Relaxed surfaces of TiCu (P4/nmm)

Miller indices refer to the conventional cell with roughly a = 3.1 Å, c = 5.9 Å. A slab's termination, or an adsorbate's site, needn't be the most stable one. Unless it was free, the lattice is the bulk crystal's, which may come from another functional.

A (001) slab with Cl added as an adsorbate (ClCu16Ti16), relaxed in RPBE with the first 20 atoms held:
33
Lattice="6.3071 0 0 0 6.3071 0 0 0 25.3387" pbc="T T F"
Cu 2.365 2.365 6.043
Cu 5.519 2.365 6.043
Cu 2.365 5.519 6.043
Cu 5.519 5.519 6.043
Ti 0.788 0.788 7.538
Ti 3.942 0.788 7.538
Ti 0.788 3.942 7.538
Ti 3.942 3.942 7.538
Ti 2.365 2.365 9.285
Ti 5.519 2.365 9.285
Ti 2.365 5.519 9.285
Ti 5.519 5.519 9.285
Cu 0.788 0.788 10.763
Cu 3.942 0.788 10.763
Cu 0.788 3.942 10.763
Cu 3.942 3.942 10.763
Cu 2.365 2.365 12.076
Cu 5.519 2.365 12.076
Cu 2.365 5.519 12.076
Cu 5.519 5.519 12.076
Ti 3.919 0.808 13.53
Ti 3.919 3.923 13.53
Ti 0.811 0.821 13.562
Ti 0.811 3.909 13.562
Ti 2.365 5.519 15.238
Ti 5.515 5.519 15.199
Ti 5.483 2.365 15.256
Ti 2.406 2.365 15.413
Cu 0.638 0.612 16.791
Cu 4.108 0.611 16.794
Cu 0.638 4.118 16.791
Cu 4.108 4.119 16.794
Cl 1.818 2.365 18.048

A (001) slab with Cl added as an adsorbate (ClCu16Ti16), relaxed in RPBE with the first 20 atoms held:
33
Lattice="6.3071 0 0 0 6.3071 0 0 0 25.3387" pbc="T T F"
Cu 2.365 2.365 6.043
Cu 5.519 2.365 6.043
Cu 2.365 5.519 6.043
Cu 5.519 5.519 6.043
Ti 0.788 0.788 7.538
Ti 3.942 0.788 7.538
Ti 0.788 3.942 7.538
Ti 3.942 3.942 7.538
Ti 2.365 2.365 9.285
Ti 5.519 2.365 9.285
Ti 2.365 5.519 9.285
Ti 5.519 5.519 9.285
Cu 0.788 0.788 10.763
Cu 3.942 0.788 10.763
Cu 0.788 3.942 10.763
Cu 3.942 3.942 10.763
Cu 2.365 2.365 12.076
Cu 5.519 2.365 12.076
Cu 2.365 5.519 12.076
Cu 5.519 5.519 12.076
Ti 3.965 3.965 13.532
Ti 0.76 0.76 13.568
Ti 3.971 0.764 13.55
Ti 0.764 3.971 13.55
Ti 2.37 2.37 15.212
Ti 5.516 2.384 15.25
Ti 2.384 5.516 15.25
Ti 5.493 5.493 15.419
Cu 0.959 0.959 16.805
Cu 3.764 0.955 16.812
Cu 0.955 3.764 16.812
Cu 3.755 3.755 16.82
Cl 5.758 5.758 18.031

A (001) slab with Cl added as an adsorbate (ClCu16Ti16), relaxed in RPBE with the first 20 atoms held:
33
Lattice="6.3071 0 0 0 6.3071 0 0 0 25.3387" pbc="T T F"
Cu 2.365 2.365 6.043
Cu 5.519 2.365 6.043
Cu 2.365 5.519 6.043
Cu 5.519 5.519 6.043
Ti 0.788 0.788 7.538
Ti 3.942 0.788 7.538
Ti 0.788 3.942 7.538
Ti 3.942 3.942 7.538
Ti 2.365 2.365 9.285
Ti 5.519 2.365 9.285
Ti 2.365 5.519 9.285
Ti 5.519 5.519 9.285
Cu 0.788 0.788 10.763
Cu 3.942 0.788 10.763
Cu 0.788 3.942 10.763
Cu 3.942 3.942 10.763
Cu 2.365 2.365 12.076
Cu 5.519 2.365 12.076
Cu 2.365 5.519 12.076
Cu 5.519 5.519 12.076
Ti 0.813 0.813 13.55
Ti 3.918 0.813 13.55
Ti 0.813 3.918 13.55
Ti 3.918 3.918 13.55
Ti 5.519 2.365 15.247
Ti 2.365 5.519 15.247
Ti 5.519 5.519 15.225
Ti 2.365 2.365 15.412
Cu 0.623 0.623 16.813
Cu 4.107 0.623 16.813
Cu 0.623 4.107 16.813
Cu 4.107 4.107 16.813
Cl 2.365 2.365 18.019
